Relaxed structures: In0.875Ga0.125As/GaSb on AlSb(001)

Each layer is strained to the substrate's lattice, and an alloy is one quasirandom cell.

A superlattice of the two layers (As24Ga27In21Sb24), relaxed in r2SCAN:
96
Lattice="8.7186 0 0 0 8.7186 0 0 0 35.8439" pbc="T T T"
In 0.001 0.005 0.7
In 4.358 0.005 0.7
In 0 4.354 0.696
Ga 4.358 4.355 0.69
As 2.28 4.347 2.103
As 6.437 4.354 2.09
As 2.18 0.015 2.194
As 6.538 0.007 2.182
In 2.198 6.52 3.632
In 6.519 6.519 3.629
In 2.2 2.202 3.682
In 6.52 2.202 3.65
As 4.36 6.54 5.137
As 8.716 6.528 5.104
As 4.38 2.179 5.189
As 8.699 2.19 5.155
In 4.383 4.383 6.649
In 8.694 4.382 6.638
In 8.693 8.695 6.645
In 4.381 8.695 6.656
As 2.186 -0.001 8.116
As 2.177 4.36 8.086
As 6.541 4.459 8.177
As 6.527 8.614 8.207
In 2.201 2.198 9.589
In 6.522 2.195 9.589
In 2.197 6.521 9.587
Ga 6.524 6.516 9.59
As 8.619 6.538 10.947
As 0.001 2.177 11.035
As 4.459 6.444 11.027
As 4.363 2.275 11.114
Ga 4.385 4.378 12.464
In 8.699 4.381 12.473
In 4.382 8.697 12.477
In 8.696 8.693 12.479
As 2.286 4.383 13.841
As 6.437 4.363 13.89
As 2.181 8.699 13.938
As 6.538 8.716 13.989
In 2.203 2.207 15.377
In 6.517 2.207 15.426
In 2.203 6.515 15.416
In 6.516 6.513 15.435
As 0.013 2.203 16.894
As 4.347 2.184 16.942
As 0.005 6.517 16.911
As 4.354 6.535 16.96
Ga 0.005 0.004 18.193
Ga 4.354 0.004 18.235
Ga 0.005 4.356 18.225
Ga 4.354 4.356 18.246
Sb 2.17 0.002 19.731
Sb 6.549 0.004 19.721
Sb 2.174 4.358 19.746
Sb 6.544 4.357 19.736
Ga 2.175 2.177 21.247
Ga 6.543 2.178 21.241
Ga 2.175 6.542 21.244
Ga 6.543 6.542 21.237
Sb 4.361 2.178 22.756
Sb 8.717 2.179 22.763
Sb 4.361 6.542 22.753
Sb 8.717 6.541 22.761
Ga -0.001 0 24.274
Ga 4.36 0 24.271
Ga -0.001 4.36 24.273
Ga 4.36 4.36 24.27
Sb 2.18 0 25.784
Sb 6.539 0 25.786
Sb 2.179 4.36 25.787
Sb 6.54 4.36 25.789
Ga 2.178 2.177 27.301
Ga 6.541 2.177 27.302
Ga 2.178 6.542 27.301
Ga 6.541 6.542 27.302
Sb 0 2.172 28.822
Sb 4.359 2.178 28.809
Sb 0 6.547 28.821
Sb 4.359 6.541 28.808
Ga 4.36 0 30.324
Ga 0 4.36 30.322
Ga 4.36 4.36 30.315
Ga 0 -0.001 30.359
Sb 2.183 4.36 31.824
Sb 6.536 4.361 31.826
Sb 2.202 0 31.86
Sb 6.517 -0.001 31.862
Ga 2.203 2.197 33.358
Ga 6.516 2.197 33.36
Ga 2.203 6.522 33.36
Ga 6.516 6.522 33.364
Sb 0.001 2.18 34.813
Sb 0.003 6.539 34.821
Sb 4.358 2.267 34.904
Sb 4.357 6.451 34.911
